Relaxed surfaces of Ta15N24Si6Cu (P-62m)

Miller indices refer to the conventional cell with roughly a = 5.1 Å, c = 22.5 Å. A slab's termination, or an adsorbate's site, needn't be the most stable one. Unless it was free, the lattice is the bulk crystal's, which may come from another functional.

A (0001) slab (2 Cu, 48 N, 12 Si and 30 Ta atoms), relaxed in r2SCAN:
92
Lattice="5.0977 0 0 0 8.8295 0 0 0 37.3015" pbc="T T F"
Cu 5.089 0 7.488
N 5.094 0 9.372
N 2.547 1.474 9.39
N 0.002 2.945 9.387
N 2.553 4.415 9.39
N 0.002 5.884 9.387
N 2.547 7.356 9.39
Si 3.35 0 9.937
Si 0.866 1.518 9.931
Si 3.404 2.954 9.909
Si 0.858 4.415 9.902
Si 3.404 5.876 9.909
Si 0.866 7.312 9.931
N 3.411 0 11.629
N 0.844 1.458 11.625
N 3.399 2.94 11.622
N 0.849 4.415 11.618
N 3.399 5.889 11.622
N 0.844 7.371 11.625
Ta 1.702 0 12.891
Ta 4.246 1.475 12.89
Ta 1.699 2.943 12.882
Ta 4.249 4.415 12.881
Ta 1.699 5.886 12.882
Ta 4.246 7.354 12.89
N 0.85 4.415 14.349
N 3.4 0 14.354
N 0.85 1.471 14.353
N 3.398 2.944 14.351
N 3.398 5.885 14.351
N 0.85 7.358 14.353
Ta 1.7 0 15.766
Ta 4.248 1.472 15.766
Ta 1.699 2.943 15.764
Ta 4.248 4.415 15.763
Ta 1.699 5.886 15.764
Ta 4.248 7.357 15.766
N 3.399 0 17.216
N 0.85 1.472 17.215
N 3.398 2.943 17.214
N 0.85 4.415 17.214
N 3.398 5.886 17.214
N 0.85 7.358 17.215
Ta 4.248 4.415 18.65
Ta 1.699 0 18.652
Ta 4.248 1.472 18.651
Ta 1.699 2.943 18.65
Ta 1.699 5.886 18.65
Ta 4.248 7.358 18.651
N 3.399 0 20.087
N 0.85 1.471 20.087
N 3.399 2.943 20.086
N 0.85 4.415 20.086
N 3.399 5.886 20.086
N 0.85 7.358 20.087
Ta 1.699 0 21.538
Ta 4.248 1.471 21.538
Ta 1.699 2.943 21.536
Ta 4.248 4.415 21.535
Ta 1.699 5.887 21.536
Ta 4.248 7.358 21.538
N 3.398 2.944 22.949
N 0.851 4.415 22.947
N 3.398 5.886 22.949
N 3.399 0 22.952
N 0.849 1.471 22.951
N 0.849 7.359 22.951
Ta 1.701 0 24.42
Ta 4.248 1.471 24.42
Ta 1.697 2.939 24.411
Ta 4.251 4.415 24.411
Ta 1.697 5.89 24.411
Ta 4.248 7.358 24.42
N 3.398 0 25.683
N 0.85 1.475 25.68
N 3.393 2.957 25.676
N 0.862 4.415 25.673
N 3.393 5.873 25.676
N 0.85 7.355 25.68
Si 3.407 0 27.399
Si 0.855 1.461 27.392
Si 3.415 2.897 27.371
Si 0.801 4.415 27.365
Si 3.415 5.932 27.371
Si 0.855 7.369 27.392
N 0.004 0 27.911
N 2.551 1.469 27.915
N 5.096 2.941 27.912
N 2.545 4.415 27.929
N 5.096 5.888 27.912
N 2.551 7.36 27.915
Cu 2.54 4.415 29.813

A (11-20) slab (5 Cu, 120 N, 30 Si and 75 Ta atoms), relaxed in r2SCAN with the first 68 atoms held:
230
Lattice="8.8295 0 0 0 22.4015 0 0 0 26.7976" pbc="T T F"
Ta 1.471 0 11.698
Ta 4.415 0 11.698
Ta 7.358 0 11.698
Ta 1.472 2.887 11.698
Ta 4.415 2.887 11.698
Ta 7.358 2.887 11.698
Ta 1.474 5.766 11.697
Ta 4.415 5.766 11.701
Ta 7.355 5.766 11.697
Ta 1.474 16.636 11.697
Ta 4.415 16.636 11.701
Ta 7.355 16.636 11.697
Ta 1.472 19.515 11.698
Ta 4.415 19.515 11.698
Ta 7.358 19.515 11.698
N 0 9.305 12.548
N 2.943 9.265 12.548
N 5.886 9.265 12.548
Cu 0 11.201 12.548
N 0 13.097 12.548
N 2.943 13.136 12.548
N 5.886 13.136 12.548
N 1.471 1.438 13.397
N 4.415 1.438 13.397
N 7.358 1.438 13.397
N 1.471 4.303 13.397
N 4.415 4.303 13.398
N 7.359 4.303 13.397
N 1.462 7.034 13.392
N 4.415 7.034 13.408
N 7.367 7.034 13.392
Si 1.501 8.726 13.414
Si 4.415 8.726 13.364
Si 7.329 8.726 13.414
Si 1.501 13.676 13.414
Si 4.415 13.676 13.364
Si 7.329 13.676 13.414
N 1.462 15.368 13.392
N 4.415 15.368 13.408
N 7.367 15.368 13.392
N 1.471 18.098 13.397
N 4.415 18.098 13.398
N 7.359 18.098 13.397
N 1.471 20.964 13.397
N 4.415 20.964 13.397
N 7.358 20.964 13.397
Ta 0 0 14.247
Ta 2.943 0 14.247
Ta 5.886 0 14.247
Ta 0 2.887 14.247
Ta 2.943 2.887 14.247
Ta 5.887 2.887 14.247
Ta 0 5.766 14.25
Ta 2.941 5.766 14.246
Ta 5.889 5.766 14.246
Ta 0 16.636 14.25
Ta 2.941 16.636 14.246
Ta 5.889 16.636 14.246
Ta 0 19.515 14.247
Ta 2.943 19.515 14.247
Ta 5.887 19.515 14.247
N 1.472 9.265 15.097
N 4.415 9.305 15.097
N 7.358 9.265 15.097
Cu 4.415 11.201 15.097
N 1.472 13.136 15.097
N 4.415 13.097 15.097
N 7.358 13.136 15.097
Cu 0 11.201 7.284
N 0 9.44 7.674
N 2.938 9.453 7.657
N 5.892 9.453 7.657
N 2.938 12.948 7.657
N 5.892 12.948 7.657
N 0 12.961 7.674
Si 4.415 8.893 8.119
Si 4.415 13.508 8.119
N 1.468 7.09 8.187
N 4.415 7.08 8.158
N 7.361 7.09 8.187
Si 1.515 8.885 8.244
Si 7.315 8.885 8.244
Si 1.515 13.516 8.244
Si 7.315 13.516 8.244
N 1.468 15.312 8.187
N 4.415 15.322 8.158
N 7.361 15.312 8.187
N 1.472 1.469 8.523
N 4.415 1.47 8.524
N 7.358 1.469 8.523
N 1.473 4.395 8.544
N 7.357 4.395 8.544
N 1.473 18.007 8.544
N 7.357 18.007 8.544
N 1.472 20.932 8.523
N 4.415 20.931 8.524
N 7.358 20.932 8.523
N 4.415 4.396 8.554
N 4.415 18.005 8.554
Ta 0 5.914 8.833
Ta 2.945 5.92 8.827
Ta 5.884 5.92 8.827
Ta 0 16.487 8.833
Ta 2.945 16.481 8.827
Ta 5.884 16.481 8.827
Ta 0 0 9.102
Ta 2.943 0 9.102
Ta 5.887 0 9.102
Ta 0 2.914 9.151
Ta 2.943 2.915 9.153
Ta 5.887 2.915 9.153
Ta 0 19.487 9.151
Ta 2.943 19.486 9.153
Ta 5.887 19.486 9.153
Cu 4.415 11.201 9.869
N 1.466 9.207 10.063
N 7.364 9.207 10.063
N 4.415 9.276 10.07
N 4.415 13.126 10.07
N 1.466 13.195 10.063
N 7.364 13.195 10.063
N 0 6.932 10.692
N 2.958 6.944 10.683
N 5.872 6.944 10.683
N 0 15.47 10.692
N 2.958 15.457 10.683
N 5.872 15.457 10.683
Si 0 8.713 10.784
Si 2.932 8.737 10.819
Si 5.898 8.737 10.819
Si 0 13.689 10.784
Si 2.932 13.664 10.819
Si 5.898 13.664 10.819
N 0 1.437 10.861
N 2.943 1.437 10.861
N 5.886 1.437 10.861
N 0 4.279 10.932
N 2.943 4.279 10.937
N 5.887 4.279 10.937
N 0 18.123 10.932
N 2.943 18.123 10.937
N 5.887 18.123 10.937
N 0 20.965 10.861
N 2.943 20.964 10.861
N 5.886 20.964 10.861
N 0 1.436 15.947
N 2.943 1.436 15.947
N 5.886 1.436 15.947
Si 0 8.74 15.941
Si 0 13.662 15.941
N 0 20.965 15.947
N 2.943 20.965 15.947
N 5.886 20.965 15.947
N 0 4.311 15.966
N 2.943 4.311 15.964
N 5.886 4.311 15.964
N 0 7.021 15.993
N 2.958 7.005 15.961
N 5.872 7.005 15.961
Si 2.912 8.719 15.95
Si 5.917 8.719 15.95
Si 2.912 13.682 15.95
Si 5.917 13.682 15.95
N 0 15.381 15.993
N 2.958 15.396 15.961
N 5.872 15.396 15.961
N 0 18.09 15.966
N 2.943 18.091 15.964
N 5.886 18.091 15.964
Ta 1.471 0 16.8
Ta 4.415 0 16.801
Ta 7.358 0 16.8
Ta 1.472 2.873 16.795
Ta 4.415 2.872 16.793
Ta 7.358 2.873 16.795
Ta 1.472 5.757 16.824
Ta 4.415 5.756 16.841
Ta 7.358 5.757 16.824
Ta 1.472 16.644 16.824
Ta 4.415 16.645 16.841
Ta 7.358 16.644 16.824
Ta 1.472 19.529 16.795
Ta 4.415 19.529 16.793
Ta 7.358 19.529 16.795
N 2.951 9.184 17.61
N 5.878 9.184 17.61
N 0 9.273 17.631
N 0 13.129 17.631
N 2.951 13.218 17.61
N 5.878 13.218 17.61
Cu 0 11.201 17.756
N 1.47 1.434 18.46
N 4.415 1.435 18.46
N 7.359 1.434 18.46
N 1.472 4.247 18.505
N 4.415 4.242 18.512
N 7.357 4.247 18.505
Si 4.415 8.752 18.482
Si 4.415 13.65 18.482
N 1.472 18.154 18.505
N 4.415 18.159 18.512
N 7.357 18.154 18.505
N 1.47 20.967 18.46
N 4.415 20.967 18.46
N 7.359 20.967 18.46
Si 1.519 8.848 18.687
Si 7.31 8.848 18.687
Si 1.519 13.553 18.687
Si 7.31 13.553 18.687
N 1.466 7.023 18.793
N 4.415 7.019 18.817
N 7.363 7.023 18.793
N 1.466 15.379 18.793
N 4.415 15.383 18.817
N 7.363 15.379 18.793
Ta 0 0 19.348
Ta 2.942 0 19.349
Ta 5.887 0 19.349
Ta 0 2.836 19.328
Ta 2.943 2.833 19.326
Ta 5.887 2.833 19.326
Ta 0 5.688 19.292
Ta 2.927 5.667 19.302
Ta 5.902 5.667 19.302
Ta 0 16.714 19.292
Ta 2.927 16.734 19.302
Ta 5.902 16.734 19.302
Ta 0 19.566 19.328
Ta 2.943 19.569 19.326
Ta 5.887 19.569 19.326

A (10-11) slab (3 Cu, 72 N, 18 Si and 45 Ta atoms), relaxed in r2SCAN with the first 57 atoms held:
138
Lattice="5.0977 0 0 2.5489 22.8324 0 0 0 28.5896" pbc="T T F"
Ta 4.247 4.235 11.798
N 5.098 11.75 11.781
Si 3.415 12.274 11.914
N 5.947 19.715 11.851
N 0.844 5.477 12.054
Ta 4.248 21.125 12.129
N 3.393 13.941 12.204
Si 0.866 7.144 12.344
N 5.947 22.536 12.407
N 2.549 7.668 12.477
Ta 1.698 15.183 12.461
Ta 1.699 1.125 12.687
N 3.398 16.619 12.74
N 3.399 2.515 12.961
Ta 6.797 18.008 13.015
Ta 1.702 3.95 13.244
N 2.549 11.466 13.225
Si 5.964 12.001 13.301
N 3.398 19.43 13.295
N 3.409 5.194 13.489
Ta 6.797 20.841 13.573
N 5.942 13.653 13.666
Si 3.365 6.854 13.816
N 5.098 7.422 13.928
Ta 4.247 14.899 13.899
N 3.398 22.251 13.851
Ta 4.248 0.84 14.131
N 5.947 16.334 14.185
Cu 5.098 9.282 14.295
N 0.849 2.231 14.404
Ta 4.248 17.724 14.458
Ta 4.247 3.665 14.69
N 5.098 11.142 14.661
N 5.947 19.146 14.739
Si 3.365 11.711 14.773
N 0.844 4.911 14.924
Ta 4.248 20.556 15.017
N 3.409 13.37 15.1
Si 0.866 6.564 15.289
Ta 1.702 14.614 15.346
N 5.947 21.967 15.295
N 2.549 7.099 15.364
Ta 1.699 0.556 15.575
N 3.399 16.049 15.628
N 3.398 1.946 15.85
Ta 6.797 17.439 15.902
Ta 1.698 3.381 16.129
N 2.549 10.897 16.113
Si 5.964 11.42 16.246
N 3.399 18.861 16.183
N 3.393 4.623 16.386
N 5.942 13.088 16.535
Ta 6.797 20.272 16.461
Si 3.415 6.29 16.675
N 3.399 21.682 16.739
N 5.098 6.814 16.808
Ta 4.247 14.329 16.792
N 2.501 12.472 7.576
N 5.836 14.804 7.681
Si 6.154 13.172 7.84
Ta 4.44 16.055 8.193
Ta 4.418 1.882 8.505
N 5.796 17.504 8.57
N 0.761 3.246 8.795
Ta 4.304 18.896 8.755
Ta 4.367 4.648 8.93
N 0.778 5.997 8.948
N 5.084 12.352 8.946
Si 3.399 12.842 8.923
N 5.812 20.275 9.114
N 3.369 14.576 9.218
Ta 4.336 21.664 9.311
N 3.314 0.327 9.558
Ta 6.765 15.777 9.554
Si 1.014 7.47 9.685
N 2.478 8.277 9.722
N 3.343 17.208 9.802
Ta 1.686 1.685 9.858
N 3.395 3.062 10.036
Cu 2.492 10.121 9.992
Ta 6.752 18.598 10.109
Ta 1.675 4.512 10.331
N 2.559 12.013 10.372
N 3.365 20.03 10.383
N 3.358 5.739 10.476
Si 5.932 12.553 10.472
Ta 6.786 21.427 10.639
N 5.959 14.248 10.747
Si 3.387 7.422 10.906
N 5.076 7.887 11.025
Ta 4.231 15.484 11
N 3.387 22.829 10.974
Ta 4.23 1.4 11.273
N 5.946 16.902 11.3
N 0.852 2.8 11.554
Ta 4.227 18.299 11.572
Ta 4.234 0.264 17.019
N 5.945 15.762 17.064
N 0.851 1.656 17.293
Ta 4.225 17.158 17.336
Ta 4.23 3.077 17.597
N 5.076 10.664 17.556
N 5.946 18.579 17.596
Si 3.388 11.127 17.679
N 0.859 4.311 17.846
Ta 4.233 19.985 17.883
Si 0.833 6.007 18.118
N 3.36 12.812 18.12
N 2.559 6.542 18.218
N 5.943 21.398 18.159
Ta 1.664 14.06 18.257
Ta 4.207 22.802 18.479
Cu 2.499 8.426 18.597
N 3.341 15.477 18.574
N 3.347 1.332 18.808
Ta 6.755 16.889 18.802
N 2.487 10.265 18.861
Si 6.11 11.045 18.906
Ta 1.664 2.789 19.049
N 3.349 18.299 19.071
Ta 6.806 19.708 19.306
N 3.37 3.984 19.381
N 5.084 6.21 19.644
N 5.861 12.508 19.647
Ta 4.395 13.857 19.634
N 3.37 21.041 19.563
Si 3.401 5.718 19.67
N 5.789 15.301 19.823
Ta 6.825 22.522 19.897
N 0.714 1.062 20.032
Ta 4.313 16.68 20.14
Ta 4.43 2.501 20.41
N 5.757 18.108 20.35
Si 1.059 5.383 20.746
Ta 4.529 19.73 20.714
N 0.763 3.748 20.9
N 5.987 20.894 20.921
N 2.499 6.094 21.013

A (0001) slab (1 Cu, 24 N, 6 Si and 15 Ta atoms), relaxed in r2SCAN with the first 24 atoms held:
46
Lattice="5.0977 0 0 -2.5489 4.4147 0 0 0 35.4056" pbc="T T F"
Ta 1.702 0 12.885
Ta -0.851 1.474 12.885
Ta 1.698 2.941 12.885
N 3.399 0 14.347
N 0.849 1.471 14.347
N -1.7 2.944 14.347
Ta 1.699 0 15.764
Ta -0.85 1.472 15.764
Ta 1.699 2.943 15.764
N 3.399 0 17.213
N 0.85 1.471 17.213
N -1.699 2.943 17.213
Ta 1.699 0 18.651
Ta -0.85 1.471 18.651
Ta 1.699 2.943 18.651
N 3.399 0 20.088
N 0.85 1.471 20.088
N -1.699 2.943 20.088
Ta 1.699 0 21.537
Ta -0.85 1.472 21.537
Ta 1.699 2.943 21.537
N 3.399 0 22.954
N 0.849 1.471 22.954
N -1.7 2.944 22.954
Cu 0 0 7.439
N 0 0 9.35
N 2.549 1.472 9.376
N 0 2.943 9.376
Si 3.362 0 9.927
Si 0.868 1.503 9.927
Si -1.681 2.912 9.927
N 3.411 0 11.615
N 0.844 1.461 11.615
N -1.705 2.954 11.615
Ta 1.699 0 24.422
Ta -0.85 1.472 24.422
Ta 1.699 2.943 24.422
N 3.399 0 25.669
N 0.85 1.472 25.669
N -1.699 2.943 25.669
Si 3.398 0 27.407
Si 0.85 1.472 27.407
Si -1.699 2.943 27.407
N 0 0 27.886
N 2.549 1.472 27.886
N 0 2.943 27.886

A (11-21) slab (5 Cu, 120 N, 30 Si and 75 Ta atoms), relaxed in r2SCAN with the first 92 atoms held:
230
Lattice="8.8295 0 0 4.4147 22.5461 0 0 0 28.4251" pbc="T T F"
N 5.886 20.445 11.716
N 8.83 20.445 11.716
N 11.773 20.445 11.716
N 1.471 0.756 12.041
N 4.415 0.756 12.041
N 7.358 0.756 12.041
N 2.943 8.63 12.082
N 5.886 8.63 12.082
N 8.83 8.669 12.086
Ta 4.415 16.048 12.074
Ta 7.355 16.049 12.07
Ta 10.304 16.049 12.07
Cu 8.83 10.553 12.301
N 1.471 3.604 12.365
N 4.415 3.603 12.366
N 7.359 3.604 12.365
Ta 4.415 18.909 12.397
Ta 7.358 18.909 12.396
Ta 10.301 18.909 12.396
N 8.83 12.436 12.515
N 2.943 12.476 12.52
N 5.886 12.476 12.52
N 1.462 6.317 12.669
N 4.415 6.315 12.684
N 7.367 6.317 12.669
Ta 4.415 21.778 12.723
Ta 7.358 21.778 12.723
Ta 10.301 21.778 12.723
Si 4.415 8.001 12.832
Si 7.329 7.995 12.882
Si 10.33 7.995 12.882
Ta 2.943 2.1 13.049
Ta 5.887 2.1 13.049
Ta 8.83 2.1 13.049
Ta 2.941 4.961 13.373
Ta 5.889 4.961 13.373
Ta 8.83 4.96 13.378
Si 4.415 12.92 13.391
Si 7.329 12.914 13.441
Si 10.33 12.914 13.441
N 4.415 14.596 13.627
N 7.367 14.597 13.611
N 10.292 14.597 13.611
N 4.415 17.31 13.926
N 7.359 17.31 13.924
N 10.3 17.31 13.924
N 4.415 20.157 14.249
N 7.358 20.157 14.249
N 10.301 20.157 14.249
N 2.943 0.468 14.574
N 5.886 0.468 14.574
N 8.83 0.468 14.574
N 7.358 8.341 14.614
N 10.301 8.341 14.614
N 4.415 8.381 14.619
Ta 5.889 15.761 14.602
Ta 8.83 15.76 14.606
Ta 11.77 15.761 14.602
Cu 4.415 10.264 14.833
N 2.944 3.315 14.897
N 5.886 3.315 14.897
N 8.83 3.315 14.899
Ta 5.887 18.621 14.929
Ta 8.83 18.621 14.929
Ta 11.772 18.621 14.929
N 4.415 12.148 15.048
N 7.358 12.188 15.052
N 10.301 12.188 15.052
N 2.952 6.029 15.201
N 5.877 6.029 15.201
N 8.83 6.027 15.217
Ta 5.886 21.489 15.255
Ta 8.83 21.49 15.255
Ta 11.773 21.489 15.255
Si 2.914 7.707 15.414
Si 5.915 7.707 15.414
Si 8.83 7.713 15.364
Ta 1.472 1.812 15.582
Ta 4.415 1.812 15.582
Ta 7.358 1.812 15.582
Ta 1.474 4.673 15.906
Ta 4.415 4.672 15.91
Ta 7.355 4.673 15.906
Si 8.83 12.631 15.924
Si 2.914 12.626 15.974
Si 5.915 12.626 15.974
N 2.952 14.309 16.143
N 5.877 14.309 16.143
N 8.83 14.307 16.159
N 5.886 17.022 16.457
N 8.83 17.021 16.458
N 11.773 17.022 16.457
N 2.965 12.646 7.74
N 5.864 12.646 7.74
N 8.83 12.711 7.677
Si 4.415 13.283 8.196
Si 7.356 13.13 8.287
Si 10.303 13.13 8.287
N 4.415 15.068 8.323
N 7.355 15.01 8.394
N 10.304 15.01 8.394
Ta 5.896 16.115 9.141
Ta 8.83 16.086 9.134
Ta 11.763 16.115 9.141
N 4.415 17.669 9.123
N 7.354 17.663 9.112
N 10.305 17.663 9.112
Cu 4.415 10.902 9.278
N 4.415 20.61 9.393
N 7.359 20.607 9.393
N 10.3 20.607 9.393
N 2.943 0.991 9.718
N 5.886 0.991 9.718
N 8.83 0.991 9.72
N 7.355 9.012 9.709
N 10.304 9.012 9.709
N 4.415 9.097 9.749
Ta 5.885 19.101 9.869
Ta 8.83 19.098 9.865
Ta 11.774 19.101 9.869
N 2.944 3.893 10.043
N 5.886 3.893 10.043
N 8.83 3.888 10.045
N 2.947 6.624 10.139
N 5.882 6.624 10.139
N 8.83 6.604 10.127
N 4.415 12.739 10.072
N 7.359 12.772 10.089
N 10.3 12.772 10.089
Ta 5.887 22.018 10.127
Ta 8.83 22.018 10.127
Ta 11.772 22.018 10.127
Si 8.83 8.433 10.188
Si 2.91 8.439 10.279
Si 5.919 8.439 10.279
Ta 1.472 2.378 10.483
Ta 4.415 2.38 10.484
Ta 7.357 2.378 10.483
Ta 1.472 5.359 10.623
Ta 4.415 5.365 10.631
Ta 7.357 5.359 10.623
Si 8.83 13.185 10.833
Si 2.927 13.17 10.87
Si 5.903 13.17 10.87
N 2.959 14.989 10.917
N 5.87 14.989 10.917
N 8.83 14.994 10.928
N 5.887 17.626 11.528
N 8.83 17.629 11.53
N 11.772 17.626 11.528
N 5.884 19.863 16.782
N 8.83 19.864 16.781
N 11.775 19.863 16.782
N 1.47 0.172 17.108
N 4.415 0.17 17.107
N 7.36 0.172 17.108
N 2.942 8.017 17.137
N 5.888 8.017 17.137
N 8.83 8.069 17.15
Ta 4.415 15.462 17.137
Ta 7.357 15.464 17.148
Ta 10.302 15.464 17.148
Cu 8.83 9.98 17.378
N 1.472 3.025 17.452
N 4.415 3.022 17.45
N 7.358 3.025 17.452
N 8.83 11.888 17.504
Ta 4.415 18.327 17.461
Ta 7.356 18.335 17.456
Ta 10.303 18.335 17.456
N 2.934 11.965 17.565
N 5.896 11.965 17.565
N 1.461 5.702 17.766
N 4.415 5.71 17.785
N 7.368 5.702 17.766
Ta 4.415 21.187 17.791
Ta 7.356 21.187 17.794
Ta 10.303 21.187 17.794
Si 1.513 7.404 17.928
Si 4.415 7.42 17.909
Si 7.316 7.404 17.928
Ta 2.943 1.497 18.111
Ta 5.887 1.497 18.111
Ta 8.83 1.499 18.119
Ta 8.83 4.347 18.491
Ta 2.947 4.361 18.471
Ta 5.883 4.361 18.471
Si 4.415 12.016 18.592
Si 7.353 12.175 18.596
Si 10.306 12.175 18.596
N 7.377 13.957 18.955
N 10.282 13.957 18.955
N 4.415 16.73 19.017
N 7.356 16.764 18.993
N 10.303 16.764 18.993
N 4.415 13.856 19.12
N 4.415 19.555 19.276
N 7.355 19.561 19.284
N 10.304 19.561 19.284
N 4.415 7.849 19.601
Cu 4.415 9.944 19.597
Ta 5.9 15.18 19.589
Ta 11.759 15.18 19.589
Ta 8.83 15.27 19.636
N 4.415 22.42 19.6
N 7.356 22.42 19.607
N 10.303 22.42 19.607
N 7.357 7.678 19.662
N 10.302 7.678 19.662
N 2.945 2.666 19.961
N 5.884 2.666 19.961
N 8.83 2.672 20.017
Ta 5.882 18.051 19.973
Ta 8.83 18.07 19.956
Ta 11.777 18.051 19.973
Si 8.83 6.993 20.161
Ta 5.865 20.883 20.327
Ta 8.83 20.897 20.304
Ta 11.794 20.883 20.327
N 2.968 5.421 20.542
N 5.861 5.421 20.542
Ta 1.473 1.161 20.626
Ta 4.415 1.159 20.618
Ta 7.357 1.161 20.626
N 8.83 5.393 20.683
Si 2.999 7.241 20.658
Si 5.83 7.241 20.658
Ta 1.553 3.995 20.921
Ta 7.277 3.995 20.921
Ta 4.415 3.989 20.955

A (11-21) slab (5 Cu, 120 N, 30 Si and 75 Ta atoms), relaxed in r2SCAN with the first 89 atoms held:
230
Lattice="8.8295 0 0 4.4147 22.5461 0 0 0 28.2036" pbc="T T F"
N 5.886 17.598 11.825
N 8.83 17.598 11.826
N 11.773 17.598 11.825
N 5.886 20.445 12.149
N 8.83 20.445 12.149
N 11.773 20.445 12.149
N 1.471 0.756 12.474
N 4.415 0.756 12.474
N 7.358 0.756 12.474
N 2.943 8.63 12.515
N 5.886 8.63 12.515
N 8.83 8.669 12.52
Ta 4.415 16.048 12.507
Ta 7.355 16.049 12.503
Ta 10.304 16.049 12.503
Cu 8.83 10.553 12.734
N 1.471 3.604 12.798
N 4.415 3.603 12.799
N 7.359 3.604 12.798
Ta 4.415 18.909 12.83
Ta 7.358 18.909 12.829
Ta 10.301 18.909 12.829
N 8.83 12.436 12.948
N 2.943 12.476 12.953
N 5.886 12.476 12.953
N 1.462 6.317 13.102
N 4.415 6.315 13.118
N 7.367 6.317 13.102
Ta 4.415 21.778 13.156
Ta 7.358 21.778 13.156
Ta 10.301 21.778 13.156
Si 4.415 8.001 13.265
Si 7.329 7.995 13.315
Si 10.33 7.995 13.315
Ta 2.943 2.1 13.482
Ta 5.887 2.1 13.482
Ta 8.83 2.1 13.483
Ta 2.941 4.961 13.806
Ta 5.889 4.961 13.806
Ta 8.83 4.96 13.811
Si 4.415 12.92 13.825
Si 7.329 12.914 13.874
Si 10.33 12.914 13.874
N 7.367 14.597 14.044
N 10.292 14.597 14.044
N 4.415 14.596 14.06
N 4.415 17.31 14.359
N 7.359 17.31 14.357
N 10.3 17.31 14.357
N 4.415 20.157 14.682
N 7.358 20.157 14.682
N 10.301 20.157 14.682
N 2.943 0.468 15.007
N 5.886 0.468 15.007
N 8.83 0.468 15.007
N 7.358 8.341 15.048
N 10.301 8.341 15.048
Ta 5.889 15.761 15.035
Ta 8.83 15.76 15.039
Ta 11.77 15.761 15.035
N 4.415 8.381 15.052
N 2.944 3.315 15.33
N 5.886 3.315 15.33
N 8.83 3.315 15.332
Cu 4.415 10.264 15.266
Ta 5.887 18.621 15.362
Ta 8.83 18.621 15.362
Ta 11.772 18.621 15.362
N 4.415 12.148 15.481
N 7.358 12.188 15.485
N 10.301 12.188 15.485
N 2.952 6.029 15.634
N 5.877 6.029 15.634
N 8.83 6.027 15.65
Ta 5.886 21.489 15.689
Ta 8.83 21.49 15.688
Ta 11.773 21.489 15.689
Si 2.914 7.707 15.847
Si 5.915 7.707 15.847
Si 8.83 7.713 15.797
Ta 1.472 1.812 16.015
Ta 4.415 1.812 16.015
Ta 7.358 1.812 16.015
Ta 1.474 4.673 16.339
Ta 4.415 4.672 16.343
Ta 7.355 4.673 16.339
Si 2.914 12.626 16.407
Si 5.915 12.626 16.407
Si 8.83 12.631 16.357
Cu 8.83 11.131 7.563
N 2.938 9.321 7.675
N 5.891 9.321 7.675
N 8.83 9.328 7.701
N 4.415 6.91 7.949
N 1.474 4.162 8.034
N 4.415 4.153 8.044
N 7.356 4.162 8.034
N 1.468 6.924 7.981
N 7.362 6.924 7.981
Si 4.415 8.723 8.092
N 2.938 12.863 8.076
N 5.892 12.863 8.076
N 8.83 12.861 8.098
Si 7.318 8.712 8.211
Si 10.341 8.712 8.211
Ta 2.955 5.703 8.545
Ta 5.874 5.703 8.545
Ta 8.83 5.729 8.538
Ta 2.938 2.764 8.579
Ta 5.891 2.764 8.579
Ta 8.83 2.774 8.583
Si 4.415 13.354 8.61
Si 7.317 13.348 8.727
Si 10.342 13.348 8.727
N 7.361 15.144 8.895
N 10.298 15.144 8.895
N 4.415 15.157 8.87
N 4.415 17.801 9.485
N 7.358 17.803 9.48
N 10.301 17.803 9.48
Ta 5.885 16.229 9.666
Ta 8.83 16.235 9.676
Ta 11.774 16.229 9.666
N 4.415 20.688 9.816
N 7.358 20.689 9.815
N 10.301 20.689 9.815
N 2.944 1.086 9.933
N 5.885 1.086 9.933
N 8.83 1.087 9.933
N 7.364 8.847 10.048
N 10.295 8.847 10.048
N 4.415 8.91 10.058
Cu 4.415 10.845 10.089
Ta 5.887 19.143 10.274
Ta 8.83 19.145 10.273
Ta 11.772 19.143 10.274
N 8.83 3.844 10.369
N 2.944 3.851 10.36
N 5.885 3.851 10.36
N 2.95 6.532 10.463
N 5.88 6.532 10.463
N 8.83 6.519 10.467
N 4.415 12.739 10.489
N 7.363 12.811 10.493
N 10.296 12.811 10.493
Ta 5.886 22.012 10.55
Ta 8.83 22.013 10.551
Ta 11.773 22.012 10.55
Si 8.83 8.278 10.716
Si 2.929 8.295 10.752
Si 5.9 8.295 10.752
Ta 1.472 2.345 10.993
Ta 4.415 2.346 10.993
Ta 7.358 2.345 10.993
Ta 1.475 5.217 11.301
Ta 4.415 5.219 11.295
Ta 7.354 5.217 11.301
Si 2.932 13.191 11.297
Si 5.898 13.191 11.297
Si 8.83 13.219 11.266
N 2.959 14.979 11.376
N 5.87 14.979 11.376
N 8.83 14.989 11.387
N 2.956 14.33 16.616
N 5.874 14.33 16.616
N 8.83 14.324 16.63
N 5.886 17.017 16.907
N 8.83 17.023 16.905
N 11.773 17.017 16.907
N 5.886 19.861 17.195
N 8.83 19.866 17.195
N 11.773 19.861 17.195
N 1.471 0.198 17.524
N 4.415 0.198 17.526
N 7.359 0.198 17.524
N 2.951 7.998 17.542
N 5.879 7.998 17.542
N 8.83 8.069 17.534
Ta 4.415 15.493 17.629
Ta 7.365 15.485 17.6
Ta 10.294 15.485 17.6
N 1.47 2.967 17.886
N 4.415 2.97 17.895
N 7.36 2.967 17.886
Cu 8.83 9.967 17.86
N 8.83 11.899 17.946
Ta 4.415 18.348 17.9
Ta 7.359 18.355 17.888
Ta 10.3 18.355 17.888
N 2.947 11.992 18.039
N 5.882 11.992 18.039
Ta 4.415 21.193 18.171
Ta 7.353 21.197 18.175
Ta 10.306 21.197 18.175
N 1.463 5.723 18.432
N 7.367 5.723 18.432
Si 4.415 7.499 18.414
N 4.415 5.712 18.483
Si 1.504 7.537 18.536
Si 7.325 7.537 18.536
Ta 2.944 1.488 18.589
Ta 5.885 1.488 18.589
Ta 8.83 1.487 18.574
Si 4.415 12.542 18.697
Ta 2.919 4.338 18.797
Ta 5.911 4.338 18.797
Ta 8.83 4.327 18.814
Si 7.406 12.202 19.12
Si 10.253 12.202 19.12
N 7.38 14.004 19.391
N 10.279 14.004 19.391
N 7.359 16.83 19.423
N 10.3 16.83 19.423
N 4.415 16.809 19.504
N 4.415 13.991 19.559
N 4.415 19.63 19.712
N 7.364 19.641 19.725
N 10.295 19.641 19.725
N 4.415 22.384 19.962
N 7.342 22.393 19.981
N 10.317 22.393 19.981
Ta 5.999 15.291 20.062
Ta 11.66 15.291 20.062
Ta 8.83 15.339 20.165
Ta 5.896 18.16 20.412
Ta 8.83 18.166 20.406
Ta 11.763 18.16 20.412
Ta 5.861 21.055 20.595
Ta 8.83 21.11 20.553
Ta 11.798 21.055 20.595
